Relaxed structures from a DFT study of O3 adsorbed on β-Si3N4(0001) with 6.0 F and 6.0 NH per nm²

They can include metastable forms and reference structures, such as a clean host or a free molecule. Learned potentials proposed many of the starting structures, and made any amorphous part.

A slab (F9H27N60O3Si45), relaxed in r2SCAN+rVV10 with the first 60 atoms held:
144
Lattice="13.1581 0 0 -6.5791 11.3953 0 0 0 25" pbc="T T F"
H 10.907 0.976 5
H 6.859 1.361 5
H 1.971 1.461 5
H 4.328 4.775 5
H 0.28 5.159 5
H 8.55 5.26 5
H -2.251 8.573 5
H 6.859 8.957 5
H 1.971 9.058 5
H 4.546 1.866 5.36
H -0.657 2.727 5.36
H 9.268 3.005 5.359
H -2.033 5.664 5.36
H 5.922 6.525 5.36
H 2.689 6.803 5.359
H 4.546 9.463 5.36
H -0.657 10.323 5.36
H -3.89 10.602 5.359
N 8.772 0 6.197
Si 10.487 0.212 6.197
Si 7.731 1.379 6.197
Si 1.52 2.207 6.197
N -0.203 2.392 6.197
N 4.609 2.426 6.197
N 8.752 2.779 6.197
N 2.193 3.798 6.197
Si 3.908 4.011 6.197
Si 1.152 5.177 6.197
Si 8.099 6.006 6.197
N -1.97 6.225 6.197
N 6.376 6.191 6.197
N 2.173 6.577 6.197
N -4.386 7.597 6.197
Si -2.672 7.809 6.197
Si 7.731 8.975 6.197
Si 1.52 9.804 6.197
N -0.203 9.989 6.197
N 4.609 10.023 6.197
N -4.406 10.375 6.197
N 4.386 0 7.649
N 10.985 1.02 7.649
N 1.97 1.372 7.649
N 6.782 1.406 7.649
Si 5.059 1.591 7.649
Si -1.152 2.42 7.649
Si 9.251 3.586 7.649
N -2.193 3.799 7.649
N 4.406 4.818 7.649
N 0.203 5.205 7.649
N 8.549 5.171 7.649
Si -1.52 5.389 7.649
Si 5.427 6.218 7.649
Si 2.672 7.384 7.649
N 4.386 7.597 7.649
N -2.173 8.617 7.649
N 1.97 8.969 7.649
N 6.782 9.003 7.649
Si 5.059 9.188 7.649
Si -1.152 10.017 7.649
Si -3.908 11.183 7.649
N 8.771 0 9.103
Si 10.488 0.202 9.092
Si 7.738 1.385 9.093
Si 1.51 2.21 9.094
N -0.218 2.386 9.104
N 4.621 2.416 9.103
N 8.755 2.794 9.103
N 2.193 3.798 9.104
Si 3.91 4 9.094
Si 1.16 5.184 9.093
Si 8.089 6.01 9.092
N -1.958 6.215 9.103
N 6.36 6.186 9.105
N 2.177 6.593 9.105
N -4.386 7.598 9.103
Si -2.669 7.8 9.093
Si 7.739 8.983 9.093
Si 1.509 9.807 9.093
N -0.219 9.983 9.104
N 4.622 10.013 9.105
N -4.404 10.392 9.104
N 10.948 1.029 10.535
N 1.992 1.397 10.539
N 6.793 1.373 10.538
N 4.369 4.827 10.537
N 0.214 5.17 10.536
N 8.573 5.198 10.536
N -2.206 8.623 10.537
N 1.991 8.995 10.538
N 6.795 8.973 10.539
Si 5.075 1.588 10.571
Si -1.165 2.407 10.568
Si 9.244 3.603 10.569
Si -1.502 5.386 10.569
Si 5.416 6.204 10.572
Si 2.664 7.401 10.572
Si 5.077 9.187 10.572
Si -1.163 10.003 10.571
Si -3.913 11.198 10.572
N -2.194 3.799 10.666
N 4.386 7.598 10.673
N -2.193 11.394 10.665
N -0.147 2.36 11.942
N 4.609 2.495 11.941
N 8.691 2.745 11.943
N 6.438 6.152 11.945
N -1.968 6.294 11.943
N 2.108 6.541 11.946
N -0.144 9.957 11.947
N 4.612 10.099 11.946
N -4.463 10.34 11.948
Si 10.463 0.231 11.981
Si 7.728 1.355 11.983
Si 1.539 2.219 11.983
Si 3.888 4.023 11.984
Si 1.148 5.147 11.982
Si 8.125 6.017 11.981
Si -2.691 7.824 11.982
Si 7.731 8.949 11.984
Si 1.542 9.817 11.983
N 8.771 0.001 12.133
N 2.193 3.796 12.136
N -4.385 7.596 12.133
H 4.628 1.973 12.812
H -0.614 2.591 12.809
H 9.123 3.037 12.811
H -1.935 5.773 12.811
H 5.971 6.385 12.813
H 2.548 6.825 12.812
H 4.641 9.577 12.813
H -0.61 10.226 12.807
H -3.984 10.598 12.805
F 10.924 1.073 13.255
F 6.783 1.343 13.266
F 2.004 1.397 13.267
F 4.346 4.87 13.254
F 0.188 5.126 13.255
F 8.623 5.196 13.254
F -2.227 8.655 13.257
F 6.769 8.925 13.255
F 2.044 8.997 13.255
O 4.289 0.063 14.233
O 4.202 2.068 15.029
O 4.064 0.832 15.215

A slab (F9H27N60O3Si45), relaxed in r2SCAN+rVV10 with the first 60 atoms held:
144
Lattice="13.1581 0 0 -6.5791 11.3953 0 0 0 25" pbc="T T F"
H 10.907 0.976 5
H 6.859 1.361 5
H 1.971 1.461 5
H 4.328 4.775 5
H 0.28 5.159 5
H 8.55 5.26 5
H -2.251 8.573 5
H 6.859 8.957 5
H 1.971 9.058 5
H 4.546 1.866 5.36
H -0.657 2.727 5.36
H 9.268 3.005 5.359
H -2.033 5.664 5.36
H 5.922 6.525 5.36
H 2.689 6.803 5.359
H 4.546 9.463 5.36
H -0.657 10.323 5.36
H -3.89 10.602 5.359
N 8.772 0 6.197
Si 10.487 0.212 6.197
Si 7.731 1.379 6.197
Si 1.52 2.207 6.197
N -0.203 2.392 6.197
N 4.609 2.426 6.197
N 8.752 2.779 6.197
N 2.193 3.798 6.197
Si 3.908 4.011 6.197
Si 1.152 5.177 6.197
Si 8.099 6.006 6.197
N -1.97 6.225 6.197
N 6.376 6.191 6.197
N 2.173 6.577 6.197
N -4.386 7.597 6.197
Si -2.672 7.809 6.197
Si 7.731 8.975 6.197
Si 1.52 9.804 6.197
N -0.203 9.989 6.197
N 4.609 10.023 6.197
N -4.406 10.375 6.197
N 4.386 0 7.649
N 10.985 1.02 7.649
N 1.97 1.372 7.649
N 6.782 1.406 7.649
Si 5.059 1.591 7.649
Si -1.152 2.42 7.649
Si 9.251 3.586 7.649
N -2.193 3.799 7.649
N 4.406 4.818 7.649
N 0.203 5.205 7.649
N 8.549 5.171 7.649
Si -1.52 5.389 7.649
Si 5.427 6.218 7.649
Si 2.672 7.384 7.649
N 4.386 7.597 7.649
N -2.173 8.617 7.649
N 1.97 8.969 7.649
N 6.782 9.003 7.649
Si 5.059 9.188 7.649
Si -1.152 10.017 7.649
Si -3.908 11.183 7.649
N 8.772 0.001 9.104
Si 10.489 0.203 9.094
Si 7.738 1.386 9.093
Si 1.509 2.211 9.093
N -0.219 2.385 9.104
N 4.62 2.415 9.105
N 8.755 2.794 9.103
N 2.192 3.798 9.103
Si 3.908 4 9.092
Si 1.159 5.184 9.093
Si 8.09 6.009 9.093
N -1.958 6.215 9.104
N 6.361 6.185 9.104
N 2.176 6.592 9.103
N -4.386 7.597 9.103
Si -2.669 7.799 9.093
Si 7.739 8.982 9.092
Si 1.51 9.808 9.092
N -0.219 9.984 9.105
N 4.621 10.013 9.104
N -4.404 10.392 9.105
N 10.952 1.027 10.539
N 1.99 1.399 10.539
N 6.792 1.37 10.537
N 4.37 4.826 10.536
N 0.214 5.173 10.537
N 8.573 5.197 10.538
N -2.207 8.622 10.538
N 1.995 8.996 10.536
N 6.793 8.967 10.535
Si 5.077 1.588 10.572
Si -1.163 2.408 10.572
Si 9.245 3.601 10.571
Si -1.503 5.387 10.571
Si 5.416 6.204 10.569
Si 2.665 7.401 10.569
Si 5.077 9.183 10.568
Si -1.163 10.002 10.572
Si -3.916 11.199 10.572
N 4.385 -0.001 10.673
N -2.192 3.799 10.664
N 4.386 7.596 10.667
N -0.144 2.36 11.949
N 4.611 2.5 11.945
N 8.691 2.745 11.941
N 6.436 6.153 11.943
N -1.974 6.291 11.947
N 2.112 6.544 11.943
N -0.14 9.95 11.946
N 4.608 10.089 11.941
N -4.473 10.341 11.946
Si 10.466 0.224 11.983
Si 7.73 1.355 11.983
Si 1.542 2.221 11.984
Si 3.884 4.028 11.981
Si 1.148 5.154 11.982
Si 8.122 6.016 11.983
Si -2.694 7.822 11.983
Si 7.726 8.946 11.981
Si 1.547 9.816 11.982
N 8.773 0.001 12.135
N 2.192 3.8 12.133
N 8.771 7.596 12.133
H 4.646 1.98 12.813
H -0.609 2.639 12.807
H 9.12 3.029 12.816
H -1.981 5.75 12.804
H 5.967 6.379 12.812
H 2.544 6.834 12.812
H 4.642 9.568 12.809
H -0.606 10.188 12.813
H -4.036 10.627 12.813
F 10.943 1.036 13.268
F 6.768 1.329 13.254
F 2.044 1.4 13.255
F 4.346 4.87 13.254
F 0.196 5.141 13.257
F 8.607 5.203 13.264
F -2.235 8.668 13.255
F 6.766 8.925 13.254
F 2.046 8.996 13.255
O 11.017 3.672 14.251
O 9.261 2.663 15.004
O 10.423 3.099 15.214

A slab (F9H27N60O3Si45), relaxed in r2SCAN+rVV10 with the first 60 atoms held:
144
Lattice="13.1581 0 0 -6.5791 11.3953 0 0 0 25" pbc="T T F"
H 10.907 0.976 5
H 6.859 1.361 5
H 1.971 1.461 5
H 4.328 4.775 5
H 0.28 5.159 5
H 8.55 5.26 5
H -2.251 8.573 5
H 6.859 8.957 5
H 1.971 9.058 5
H 4.546 1.866 5.36
H -0.657 2.727 5.36
H 9.268 3.005 5.359
H -2.033 5.664 5.36
H 5.922 6.525 5.36
H 2.689 6.803 5.359
H 4.546 9.463 5.36
H -0.657 10.323 5.36
H -3.89 10.602 5.359
N 8.772 0 6.197
Si 10.487 0.212 6.197
Si 7.731 1.379 6.197
Si 1.52 2.207 6.197
N -0.203 2.392 6.197
N 4.609 2.426 6.197
N 8.752 2.779 6.197
N 2.193 3.798 6.197
Si 3.908 4.011 6.197
Si 1.152 5.177 6.197
Si 8.099 6.006 6.197
N -1.97 6.225 6.197
N 6.376 6.191 6.197
N 2.173 6.577 6.197
N -4.386 7.597 6.197
Si -2.672 7.809 6.197
Si 7.731 8.975 6.197
Si 1.52 9.804 6.197
N -0.203 9.989 6.197
N 4.609 10.023 6.197
N -4.406 10.375 6.197
N 4.386 0 7.649
N 10.985 1.02 7.649
N 1.97 1.372 7.649
N 6.782 1.406 7.649
Si 5.059 1.591 7.649
Si -1.152 2.42 7.649
Si 9.251 3.586 7.649
N -2.193 3.799 7.649
N 4.406 4.818 7.649
N 0.203 5.205 7.649
N 8.549 5.171 7.649
Si -1.52 5.389 7.649
Si 5.427 6.218 7.649
Si 2.672 7.384 7.649
N 4.386 7.597 7.649
N -2.173 8.617 7.649
N 1.97 8.969 7.649
N 6.782 9.003 7.649
Si 5.059 9.188 7.649
Si -1.152 10.017 7.649
Si -3.908 11.183 7.649
N 8.771 0 9.104
Si 10.488 0.202 9.093
Si 7.738 1.385 9.093
Si 1.51 2.21 9.093
N -0.218 2.387 9.103
N 4.623 2.416 9.104
N 8.755 2.794 9.103
N 2.193 3.798 9.103
Si 3.91 4 9.093
Si 1.16 5.183 9.092
Si 8.089 6.01 9.092
N -1.958 6.215 9.104
N 6.36 6.185 9.105
N 2.178 6.592 9.104
N -4.386 7.598 9.103
Si -2.67 7.8 9.093
Si 7.739 8.983 9.093
Si 1.509 9.807 9.093
N -0.218 9.984 9.103
N 4.621 10.012 9.104
N -4.404 10.392 9.104
N 10.949 1.028 10.536
N 1.992 1.397 10.537
N 6.793 1.374 10.539
N 4.372 4.823 10.539
N 0.214 5.17 10.535
N 8.575 5.198 10.535
N -2.208 8.625 10.537
N 1.997 8.996 10.536
N 6.794 8.972 10.538
Si 5.075 1.588 10.572
Si -1.164 2.406 10.569
Si 9.246 3.604 10.568
Si -1.502 5.387 10.569
Si 5.417 6.203 10.572
Si 2.666 7.401 10.572
Si 5.077 9.186 10.572
Si -1.163 10.005 10.571
Si -3.914 11.199 10.571
N 4.385 0.001 10.664
N -2.192 3.799 10.667
N 4.387 7.596 10.673
N -0.145 2.357 11.943
N 4.608 2.494 11.949
N 8.695 2.745 11.941
N 6.439 6.149 11.946
N -1.968 6.296 11.943
N 2.108 6.542 11.945
N -0.143 9.951 11.941
N 4.61 10.097 11.945
N -4.461 10.338 11.947
Si 10.462 0.23 11.982
Si 7.731 1.355 11.982
Si 1.541 2.216 11.982
Si 3.884 4.024 11.984
Si 1.148 5.148 11.981
Si 8.126 6.016 11.981
Si -2.692 7.825 11.983
Si 7.73 8.95 11.983
Si 1.541 9.815 11.982
N 8.77 0.001 12.134
N 2.192 3.797 12.133
N -4.386 7.596 12.133
H 4.599 1.953 12.807
H -0.612 2.587 12.811
H 9.127 3.036 12.81
H -1.927 5.777 12.812
H 5.972 6.384 12.813
H 2.538 6.833 12.814
H 4.635 9.574 12.812
H -0.603 10.172 12.819
H -3.985 10.6 12.802
F 10.924 1.072 13.255
F 2.027 1.398 13.257
F 6.788 1.362 13.268
F 4.344 4.869 13.255
F 0.188 5.127 13.254
F 8.624 5.196 13.254
F -2.231 8.652 13.264
F 6.769 8.925 13.255
F 2.044 8.995 13.254
O 4.449 0.134 14.271
O -0.376 10.494 14.992
O -1.323 11.291 15.219

A slab (F9H27N60O3Si45), relaxed in r2SCAN+rVV10 with the first 60 atoms held:
144
Lattice="13.1581 0 0 -6.5791 11.3953 0 0 0 25" pbc="T T F"
H 10.907 0.976 5
H 6.859 1.361 5
H 1.971 1.461 5
H 4.328 4.775 5
H 0.28 5.159 5
H 8.55 5.26 5
H -2.251 8.573 5
H 6.859 8.957 5
H 1.971 9.058 5
H 4.546 1.866 5.36
H -0.657 2.727 5.36
H 9.268 3.005 5.359
H -2.033 5.664 5.36
H 5.922 6.525 5.36
H 2.689 6.803 5.359
H 4.546 9.463 5.36
H -0.657 10.323 5.36
H -3.89 10.602 5.359
N 8.772 0 6.197
Si 10.487 0.212 6.197
Si 7.731 1.379 6.197
Si 1.52 2.207 6.197
N -0.203 2.392 6.197
N 4.609 2.426 6.197
N 8.752 2.779 6.197
N 2.193 3.798 6.197
Si 3.908 4.011 6.197
Si 1.152 5.177 6.197
Si 8.099 6.006 6.197
N -1.97 6.225 6.197
N 6.376 6.191 6.197
N 2.173 6.577 6.197
N -4.386 7.597 6.197
Si -2.672 7.809 6.197
Si 7.731 8.975 6.197
Si 1.52 9.804 6.197
N -0.203 9.989 6.197
N 4.609 10.023 6.197
N -4.406 10.375 6.197
N 4.386 0 7.649
N 10.985 1.02 7.649
N 1.97 1.372 7.649
N 6.782 1.406 7.649
Si 5.059 1.591 7.649
Si -1.152 2.42 7.649
Si 9.251 3.586 7.649
N -2.193 3.799 7.649
N 4.406 4.818 7.649
N 0.203 5.205 7.649
N 8.549 5.171 7.649
Si -1.52 5.389 7.649
Si 5.427 6.218 7.649
Si 2.672 7.384 7.649
N 4.386 7.597 7.649
N -2.173 8.617 7.649
N 1.97 8.969 7.649
N 6.782 9.003 7.649
Si 5.059 9.188 7.649
Si -1.152 10.017 7.649
Si -3.908 11.183 7.649
N 8.771 -0.001 9.103
Si 10.488 0.202 9.092
Si 7.738 1.385 9.093
Si 1.51 2.21 9.094
N -0.218 2.386 9.104
N 4.621 2.416 9.103
N 8.755 2.794 9.103
N 2.193 3.798 9.104
Si 3.91 4 9.093
Si 1.16 5.184 9.092
Si 8.089 6.011 9.092
N -1.958 6.215 9.103
N 6.36 6.186 9.105
N 2.177 6.593 9.104
N -4.386 7.598 9.103
Si -2.669 7.8 9.093
Si 7.739 8.983 9.093
Si 1.509 9.807 9.093
N -0.219 9.983 9.104
N 4.622 10.013 9.105
N -4.405 10.392 9.104
N 10.948 1.029 10.535
N 1.993 1.397 10.539
N 6.793 1.372 10.538
N 4.369 4.828 10.537
N 0.214 5.17 10.536
N 8.573 5.198 10.535
N -2.206 8.623 10.537
N 1.991 8.995 10.538
N 6.795 8.972 10.539
Si 5.075 1.588 10.571
Si -1.165 2.407 10.568
Si 9.243 3.603 10.569
Si -1.502 5.386 10.569
Si 5.416 6.205 10.572
Si 2.665 7.401 10.572
Si 5.077 9.187 10.572
Si -1.163 10.004 10.571
Si -3.913 11.198 10.572
N 4.386 -0.001 10.664
N -2.194 3.799 10.667
N 4.386 7.598 10.673
N -0.146 2.359 11.941
N 4.611 2.497 11.941
N 8.69 2.745 11.943
N 6.438 6.152 11.945
N -1.968 6.294 11.943
N 2.108 6.541 11.945
N -0.144 9.958 11.947
N 4.613 10.099 11.946
N -4.464 10.34 11.949
Si 10.463 0.231 11.981
Si 7.728 1.353 11.983
Si 1.54 2.219 11.982
Si 3.888 4.024 11.983
Si 1.148 5.147 11.982
Si 8.125 6.017 11.981
Si -2.691 7.824 11.982
Si 7.731 8.949 11.984
Si 1.542 9.816 11.983
N 8.772 0.001 12.133
N 2.193 3.796 12.135
N -4.384 7.596 12.133
H 4.642 1.983 12.816
H -0.614 2.589 12.809
H 9.121 3.037 12.812
H -1.933 5.774 12.811
H 5.971 6.382 12.813
H 2.548 6.825 12.812
H 4.642 9.577 12.813
H -0.609 10.23 12.805
H -3.991 10.603 12.807
F 10.925 1.073 13.254
F 6.781 1.34 13.264
F 2.005 1.399 13.268
F 4.346 4.87 13.254
F 0.189 5.126 13.255
F 8.623 5.196 13.254
F -2.226 8.654 13.257
F 6.769 8.925 13.255
F 2.045 8.996 13.255
O 4.252 0.015 14.252
O 4.251 2.039 15.006
O 4.055 0.814 15.216
